Relaxed crystal structures

CeTcSi2 (P21/m), relaxed in PBE:
{"group": "P2_1/m", "cell": {"a": 4.582, "b": 3.951, "c": 8.414, "beta": 101.4}, "sites": [["Ce", "2e", 0.4226, 0.25, 0.8006], ["Tc", "2e", 0.109, 0.25, 0.3839], ["Si", "2e", 0.0331, 0.25, 0.0887], ["Si", "2e", 0.6542, 0.25, 0.4837]]}
